Relaxed structures: Fd-3m LuIr2(110) on F-43m InP(110)

2 cells of LuIr2(110) on 3 of InP(110), with [001] along [1-1-2]; the film is strained by −3.0% and −3.0% in the plane and +2.9% along its normal. The learned potential PET-MAD placed the film on the substrate, for up to three pairs of terminations. DFT then relaxed up to 6 Å on each side of the interface, with the rest of the substrate held and the rest of the film rigid, and the same atoms of each slab alone.

The interface (33 In, 40 Ir, 20 Lu and 33 P atoms), relaxed in r2SCAN+rVV10:
126
Lattice="4.162 5.886 0 -8.3241 5.886 0 0 0 48" pbc="T T F"
P -2.083 4.235 6.812
P 2.079 4.235 6.812
P -2.083 10.121 6.812
In -4.165 5.468 7.473
In -0.003 5.468 7.473
In -4.165 11.354 7.473
In -2.078 2.93 9.032
In -6.24 8.816 9.032
In -2.078 8.816 9.032
P 0.002 1.466 9.132
P -4.16 7.352 9.132
P 0.002 7.352 9.132
P -2.08 4.383 11.166
P 2.082 4.383 11.166
In -4.16 5.865 11.226
In 0.002 5.865 11.226
P -2.08 10.269 11.166
In -4.16 11.752 11.226
P 0 1.472 13.272
In -2.081 2.943 13.272
In 2.081 2.943 13.272
P -4.162 7.357 13.272
P 0 7.357 13.272
In -2.081 8.829 13.272
In 0 0 15.353
P -6.243 4.414 15.353
P -2.081 4.415 15.353
P 2.081 4.415 15.353
In -4.162 5.886 15.353
In 0 5.886 15.353
P 0 1.472 17.434
In -2.081 2.943 17.434
In 2.081 2.943 17.434
P -4.162 7.357 17.434
P 0 7.357 17.434
In -2.081 8.829 17.434
In 0 0 19.515
P -6.243 4.414 19.515
P -2.081 4.415 19.515
P 2.081 4.415 19.515
In -4.162 5.886 19.515
In 0 5.886 19.515
P 0 1.472 21.596
In -2.081 2.943 21.596
In 2.081 2.943 21.596
P -4.162 7.357 21.596
P 0 7.357 21.596
In -2.081 8.829 21.596
In -4.296 5.801 23.604
In 0.014 5.782 23.566
In 0.037 0.083 23.742
P -2.151 4.439 23.673
P 2.163 4.456 23.653
P -2.175 10.175 23.776
P 0.043 1.877 25.61
P 0.093 7.2 25.623
P -4.382 7.155 25.741
In -2.149 8.425 25.703
In -2.223 3.092 25.86
In 2.252 3.224 25.886
In 0.066 5.754 27.715
In -4.901 5.862 27.904
In -0.046 1.191 27.977
P -5.144 10.328 28.059
P -1.993 8.698 28.228
P -2.32 4.047 28.438
Ir 0.221 8.228 28.905
Ir -2.455 6.607 29.096
Ir -3.048 10.607 29.092
Ir 1.282 3.784 29.152
Ir -1.093 2.753 29.951
Lu -4.604 8.561 30.335
Ir -7.227 7.24 30.414
Lu 2.722 5.825 30.52
Ir -5.047 5.856 30.533
Ir -3.016 4.309 30.7
Lu -0.443 5.679 30.703
Lu -1.445 8.838 30.854
Ir -2.883 2.106 31.915
Ir 0.979 3.436 31.865
Ir -7.117 5.142 31.921
Ir -3.016 6.471 31.989
Ir -5.14 10.121 32.947
Lu -0.415 1.323 33.202
Ir 1.132 5.724 33.233
Lu -5.6 7.274 33.181
Ir -0.893 7.281 33.187
Lu -4.554 4.347 33.338
Lu -1.451 4.25 33.284
Ir -3.048 8.733 33.291
Ir 1.196 3.55 34.583
Ir -2.964 6.521 34.608
Ir 1.172 7.926 34.594
Ir -3.082 10.947 34.567
Ir -0.922 2.817 35.926
Ir -3.004 4.289 35.926
Ir -5.084 5.76 35.926
Lu -0.41 5.752 35.925
Lu 2.726 5.771 35.925
Ir -7.166 7.232 35.926
Lu -4.572 8.694 35.925
Lu -1.436 8.714 35.925
Ir 1.164 3.558 37.272
Ir -2.998 6.501 37.272
Ir 1.158 7.962 37.275
Ir -3.004 10.905 37.275
Lu -0.4 1.342 38.546
Lu -4.562 4.285 38.546
Lu -1.44 4.287 38.544
Lu -5.602 7.23 38.544
Ir 1.169 5.761 38.615
Ir -0.919 7.223 38.605
Ir -2.993 8.704 38.615
Ir -5.081 10.166 38.605
Ir 1.166 3.56 40.017
Ir -2.996 6.503 40.017
Ir 1.152 7.957 40.02
Ir -3.01 10.9 40.02
Lu -0.478 5.648 41.141
Lu 2.801 5.866 41.148
Lu -4.64 8.591 41.141
Lu -1.361 8.809 41.148
Ir -0.918 2.807 41.219
Ir -2.994 4.286 41.226
Ir -5.08 5.75 41.219
Ir -7.156 7.229 41.226

The strained slab of Fd-3m LuIr2(110) alone (40 Ir and 20 Lu atoms), relaxed in r2SCAN+rVV10:
60
Lattice="4.162 5.886 0 -8.3241 5.886 0 0 0 25.6" pbc="T T F"
Ir 1.24 3.741 6.872
Ir -2.922 6.684 6.872
Ir 0.933 7.721 6.873
Ir -3.229 10.664 6.873
Ir -0.994 2.788 7.905
Ir -3.075 4.26 7.899
Ir -5.156 5.731 7.905
Lu -0.524 5.662 7.941
Lu 2.696 5.8 7.941
Ir -7.237 7.203 7.899
Lu -4.686 8.605 7.941
Lu -1.466 8.743 7.941
Ir 1.038 3.453 9.445
Ir -3.124 6.396 9.446
Ir 1.135 8.01 9.446
Ir -3.027 10.953 9.446
Lu -0.479 1.313 10.685
Lu -4.641 4.256 10.685
Lu -1.513 4.265 10.686
Ir 1.084 5.732 10.658
Lu -5.675 7.208 10.686
Ir -0.996 7.204 10.663
Ir -3.078 8.675 10.658
Ir -5.158 10.147 10.663
Ir 1.102 3.552 12.112
Ir -3.06 6.494 12.112
Ir 1.066 7.912 12.113
Ir -3.096 10.856 12.113
Ir -0.996 2.789 13.426
Ir -3.078 4.261 13.426
Ir -5.158 5.732 13.426
Lu -0.484 5.724 13.425
Lu 2.652 5.744 13.425
Ir -7.24 7.204 13.426
Lu -4.646 8.667 13.425
Lu -1.51 8.687 13.425
Ir 1.089 3.53 14.772
Ir -3.073 6.473 14.772
Ir 1.083 7.934 14.775
Ir -3.079 10.877 14.775
Lu -0.474 1.314 16.046
Lu -4.636 4.257 16.046
Lu -1.514 4.259 16.043
Lu -5.676 7.202 16.043
Ir 1.094 5.734 16.115
Ir -0.993 7.196 16.105
Ir -3.068 8.677 16.115
Ir -5.155 10.139 16.105
Ir 1.092 3.532 17.517
Ir -3.07 6.475 17.517
Ir 1.078 7.929 17.52
Ir -3.084 10.872 17.52
Lu -0.552 5.62 18.641
Lu 2.726 5.838 18.648
Lu -4.714 8.563 18.641
Lu -1.436 8.781 18.648
Ir -0.992 2.779 18.719
Ir -3.068 4.258 18.726
Ir -5.154 5.722 18.719
Ir -7.23 7.201 18.726

The interface (33 In, 40 Ir, 20 Lu and 33 P atoms), relaxed in r2SCAN+rVV10:
126
Lattice="4.162 5.886 0 -8.3241 5.886 0 0 0 50.4" pbc="T T F"
P -2.083 4.235 7.481
P 2.079 4.235 7.481
P -2.083 10.121 7.481
In -4.165 5.468 8.142
In -0.003 5.468 8.142
In -4.165 11.354 8.142
In -2.078 2.93 9.702
In -6.24 8.816 9.702
In -2.078 8.816 9.702
P 0.002 1.466 9.802
P -4.16 7.352 9.802
P 0.002 7.352 9.802
P -2.08 4.383 11.835
P 2.082 4.383 11.835
P -2.08 10.269 11.835
In -4.16 5.865 11.895
In 0.002 5.865 11.895
In -4.16 11.752 11.895
P 0 1.472 13.942
In -2.081 2.943 13.942
In 2.081 2.943 13.942
P -4.162 7.357 13.942
P 0 7.357 13.942
In -2.081 8.829 13.942
In 0 0 16.023
P -6.243 4.414 16.023
P -2.081 4.415 16.023
P 2.081 4.415 16.023
In -4.162 5.886 16.023
In 0 5.886 16.023
P 0 1.472 18.104
In -2.081 2.943 18.104
In 2.081 2.943 18.104
P -4.162 7.357 18.104
P 0 7.357 18.104
In -2.081 8.829 18.104
In 0 0 20.185
P -6.243 4.414 20.185
P -2.081 4.415 20.185
P 2.081 4.415 20.185
In -4.162 5.886 20.185
In 0 5.886 20.185
P 0 1.472 22.266
In -2.081 2.943 22.266
In 2.081 2.943 22.266
P -4.162 7.357 22.266
P 0 7.357 22.266
In -2.081 8.829 22.266
P -2.089 4.426 24.325
In -4.184 5.876 24.34
In -4.127 11.709 24.253
P 2.08 4.434 24.375
In 0.008 5.937 24.404
P -2.054 10.229 24.385
P 0.177 1.565 26.157
P -4.216 7.447 26.388
In -1.951 2.984 26.482
In -1.98 8.704 26.465
In 2.161 3.287 26.699
P 0.102 7.241 26.667
In 4 5.873 28.049
In -0.979 5.19 28.07
In -4.298 6.154 28.529
P -2.136 10.257 28.546
P 0.701 2.821 29.065
Ir 1.981 4.777 29.318
Ir -2.283 8.188 29.635
P -2.507 3.244 29.999
Ir -2.405 5.618 30.413
Ir -0.328 4.049 30.72
Lu 0.149 6.865 30.692
Lu -4.07 9.878 30.827
Lu -0.82 1.2 30.987
Lu -4.936 4.168 31.022
Ir -6.499 8.4 30.975
Ir -4.429 7.02 31.122
Ir 1.729 4.789 32.231
Ir -2.275 7.622 32.269
Ir -2.342 3.491 32.367
Ir -6.484 6.345 32.397
Ir 1.761 7.05 33.419
Ir -2.42 9.909 33.486
Lu 0.224 2.636 33.61
Ir 3.841 5.539 33.586
Lu -0.788 5.585 33.56
Lu -3.906 5.55 33.693
Lu -4.941 8.526 33.703
Ir -0.269 8.548 33.681
Ir 1.747 4.811 34.899
Ir -2.376 7.721 34.926
Ir -2.348 3.302 35.04
Ir -6.563 6.205 35.017
Lu -0.792 1.133 36.332
Ir 1.801 2.594 36.333
Lu -4.954 4.077 36.332
Ir -0.279 4.065 36.333
Ir -2.361 5.537 36.333
Ir -4.441 7.008 36.333
Lu 0.233 6.999 36.332
Lu -3.929 9.942 36.332
Ir 1.816 4.817 37.637
Ir -2.346 7.76 37.637
Ir -2.361 3.328 37.688
Ir -6.523 6.271 37.688
Lu 0.216 2.557 39.015
Lu -3.946 5.5 39.015
Lu -0.794 5.543 39.012
Ir 3.894 5.541 39.03
Ir 1.807 7.017 39.028
Lu -4.956 8.486 39.012
Ir -0.268 8.484 39.03
Ir -2.355 9.96 39.028
Ir 1.772 4.754 40.245
Ir -2.39 7.697 40.245
Ir -2.387 3.284 40.493
Ir -6.549 6.227 40.493
Ir 1.833 2.608 41.603
Ir -0.261 4.084 41.602
Ir -2.329 5.551 41.603
Ir -4.423 7.027 41.602
Lu -0.72 1.225 41.769
Lu -4.882 4.168 41.769
Lu 0.191 6.929 41.795
Lu -3.971 9.872 41.795
Ir 1.97 5.019 42.827
Ir -2.192 7.963 42.827

The strained slab of Fd-3m LuIr2(110) alone (40 Ir and 20 Lu atoms), relaxed in r2SCAN+rVV10:
60
Lattice="4.162 5.886 0 -8.3241 5.886 0 0 0 26.88" pbc="T T F"
Ir 1.981 5.328 6.908
Ir -2.181 8.271 6.908
Lu 0.168 7.178 7.994
Lu -3.994 10.121 7.994
Lu -0.755 1.458 8.102
Ir 1.805 2.872 8.106
Ir -0.275 4.343 8.116
Lu -4.917 4.401 8.102
Ir -2.357 5.816 8.106
Ir -4.437 7.286 8.116
Ir -2.371 3.59 9.334
Ir -6.533 6.533 9.334
Ir 1.779 5.033 9.478
Ir -2.383 7.976 9.478
Lu 0.23 2.851 10.746
Lu -3.932 5.794 10.746
Ir 1.787 7.269 10.741
Ir -2.375 10.213 10.741
Lu -0.794 5.817 10.751
Ir 3.877 5.795 10.754
Ir -0.285 8.738 10.754
Lu -4.956 8.76 10.751
Ir -2.342 3.625 12.05
Ir -6.504 6.568 12.05
Ir 1.771 5.035 12.078
Ir -2.391 7.978 12.078
Lu -0.798 1.399 13.452
Ir 1.795 2.859 13.453
Lu -4.96 4.342 13.452
Ir -0.285 4.331 13.453
Ir -2.367 5.802 13.453
Ir -4.447 7.274 13.453
Lu 0.227 7.265 13.452
Lu -3.935 10.208 13.452
Ir -2.367 3.593 14.808
Ir 1.81 5.082 14.757
Ir -6.529 6.536 14.808
Ir -2.351 8.025 14.757
Lu 0.21 2.822 16.135
Lu -3.952 5.765 16.135
Lu -0.8 5.808 16.132
Ir 1.801 7.282 16.148
Lu -4.962 8.751 16.132
Ir -2.361 10.226 16.148
Ir 3.888 5.806 16.15
Ir -0.274 8.749 16.15
Ir 1.766 5.02 17.365
Ir -2.396 7.963 17.365
Ir -2.392 3.549 17.613
Ir -6.554 6.492 17.613
Ir 1.827 2.874 18.723
Ir -0.267 4.349 18.722
Ir -2.335 5.817 18.723
Ir -4.429 7.292 18.722
Lu -0.726 1.49 18.889
Lu -4.888 4.433 18.889
Lu 0.185 7.195 18.916
Lu -3.977 10.138 18.916
Ir 1.964 5.285 19.947
Ir -2.198 8.228 19.947

The interface (33 In, 40 Ir, 20 Lu and 33 P atoms), relaxed in r2SCAN+rVV10:
126
Lattice="4.162 5.886 0 -8.3241 5.886 0 0 0 50.4" pbc="T T F"
P -2.083 4.235 7.617
P 2.079 4.235 7.617
P -2.083 10.121 7.617
In -4.165 5.468 8.278
In -0.003 5.468 8.278
In -4.165 11.354 8.278
In -2.078 2.93 9.837
In -6.24 8.816 9.837
In -2.078 8.816 9.837
P 0.002 1.466 9.937
P -4.16 7.352 9.937
P 0.002 7.352 9.937
P -2.08 4.383 11.971
P 2.082 4.383 11.971
In -4.16 5.865 12.031
In 0.002 5.865 12.031
P -2.08 10.269 11.971
In -4.16 11.752 12.031
P 0 1.472 14.077
In -2.081 2.943 14.077
In 2.081 2.943 14.077
P -4.162 7.357 14.077
P 0 7.357 14.077
In -2.081 8.829 14.077
In 0 0 16.158
P -6.243 4.414 16.158
P -2.081 4.415 16.158
P 2.081 4.415 16.158
In -4.162 5.886 16.158
In 0 5.886 16.158
P 0 1.472 18.239
In -2.081 2.943 18.239
In 2.081 2.943 18.239
P -4.162 7.357 18.239
P 0 7.357 18.239
In -2.081 8.829 18.239
In 0 0 20.32
P -6.243 4.414 20.32
P -2.081 4.415 20.32
P 2.081 4.415 20.32
In -4.162 5.886 20.32
In 0 5.886 20.32
P 0 1.472 22.401
In -2.081 2.943 22.401
In 2.081 2.943 22.401
P -4.162 7.357 22.401
P 0 7.357 22.401
In -2.081 8.829 22.401
P 2.081 4.467 24.434
In -4.175 5.813 24.419
In 0.014 0.03 24.519
P -2.074 4.39 24.498
In -0.018 5.889 24.468
P -2.106 10.266 24.511
P -4.225 7.34 26.426
In 2.056 2.992 26.479
P 0.016 7.345 26.549
P 0.016 1.455 26.641
In -2.063 2.941 26.604
In -2.117 8.758 26.584
In -4.302 6.134 28.611
P -2.06 4.37 28.724
In -0.022 5.959 28.659
P 2.391 4.074 28.793
P -2.243 9.82 28.909
In 0.168 0.659 29.111
Ir -4.154 9.903 30.25
Ir 1.979 5.585 30.476
Ir -2.009 8.574 30.817
Lu -1.742 2.546 30.891
Lu 1.611 2.739 31.012
Lu -2.506 5.735 31.05
Lu -5.794 5.506 31.06
Ir 0.006 7.081 31.131
Ir -0.108 0.242 32.121
Ir -4.104 8.022 32.172
Ir -4.257 3.38 32.291
Ir 0.172 4.899 32.27
Ir -0.089 2.558 33.407
Ir -2.051 4.171 33.433
Ir -6.264 7.072 33.392
Ir -4.103 5.689 33.491
Lu 2.608 4.131 33.611
Lu -2.62 10.032 33.644
Lu -1.562 7.088 33.712
Lu 1.594 7.077 33.657
Ir 0.05 0.461 34.899
Ir -4.121 3.457 34.907
Ir -0.003 4.785 34.903
Ir -4.231 7.816 34.9
Lu -1.561 2.646 36.255
Lu 1.576 2.666 36.255
Lu -5.723 5.589 36.255
Lu -2.586 5.609 36.255
Ir 2.09 5.598 36.256
Ir 0.007 7.069 36.256
Ir -2.072 8.541 36.256
Ir -4.155 10.012 36.256
Ir 0.009 0.447 37.607
Ir -4.153 3.39 37.607
Ir 0.007 4.863 37.606
Ir -4.155 7.806 37.606
Ir 0.01 2.655 38.986
Ir -2.071 4.127 38.98
Lu 2.599 4.114 38.974
Ir -4.152 5.598 38.986
Ir -6.233 7.07 38.98
Lu -1.563 7.057 38.974
Lu 1.576 7.081 38.973
Lu -2.586 10.024 38.973
Ir -0.032 0.387 40.243
Ir -4.194 3.33 40.243
Ir 0.054 4.918 40.246
Ir -4.109 7.861 40.246
Ir 2.097 5.593 41.714
Ir 0.015 7.068 41.722
Ir -2.065 8.537 41.714
Ir -4.147 10.011 41.722
Lu -1.598 2.588 41.77
Lu 1.619 2.719 41.77
Lu -5.76 5.531 41.77
Lu -2.543 5.662 41.77
Ir 0.161 0.653 42.819
Ir -4.001 3.596 42.819
Ir -0.13 4.652 42.82
Ir -4.293 7.595 42.82

The strained slab of Fd-3m LuIr2(110) alone (40 Ir and 20 Lu atoms), relaxed in r2SCAN+rVV10:
60
Lattice="4.162 5.886 0 -8.3241 5.886 0 0 0 25.6" pbc="T T F"
Ir 2.082 5.562 6.868
Ir 0.003 7.036 6.866
Ir -2.08 8.505 6.868
Ir -4.159 9.979 6.866
Lu -1.629 2.523 6.955
Lu 1.631 2.718 6.956
Lu -5.791 5.466 6.955
Lu -2.531 5.661 6.956
Ir 0.005 0.42 8.066
Ir -4.157 3.363 8.066
Ir -0.005 4.823 8.067
Ir -4.167 7.766 8.067
Ir 0 2.621 9.466
Ir -2.081 4.093 9.472
Lu 2.602 4.095 9.535
Ir -4.162 5.564 9.466
Ir -6.243 7.036 9.472
Lu -1.56 7.038 9.535
Lu 1.559 7.035 9.535
Lu -2.603 9.977 9.535
Ir -0.029 0.374 10.76
Ir -4.191 3.317 10.76
Ir 0.028 4.868 10.761
Ir -4.134 7.811 10.761
Lu -1.57 2.612 12.171
Lu 1.567 2.632 12.171
Lu -5.732 5.555 12.171
Lu -2.595 5.575 12.171
Ir 2.081 5.564 12.172
Ir -0.002 7.035 12.171
Ir -2.082 8.507 12.172
Ir -4.164 9.978 12.171
Ir 0 0.413 13.523
Ir -4.162 3.357 13.523
Ir -0.002 4.829 13.522
Ir -4.164 7.772 13.522
Ir 0.001 2.621 14.901
Ir -2.08 4.093 14.896
Lu 2.591 4.081 14.89
Ir -4.161 5.564 14.901
Ir -6.242 7.036 14.896
Lu -1.572 7.024 14.89
Lu 1.567 7.047 14.889
Lu -2.595 9.99 14.889
Ir -0.041 0.354 16.159
Ir -4.203 3.297 16.159
Ir 0.044 4.885 16.162
Ir -4.118 7.827 16.162
Ir 2.088 5.56 17.63
Ir 0.006 7.034 17.638
Ir -2.074 8.503 17.63
Ir -4.156 9.977 17.638
Lu -1.607 2.554 17.686
Lu 1.61 2.685 17.686
Lu -5.769 5.497 17.686
Lu -2.552 5.628 17.686
Ir 0.152 0.619 18.735
Ir -4.01 3.562 18.735
Ir -0.139 4.618 18.736
Ir -4.302 7.561 18.736
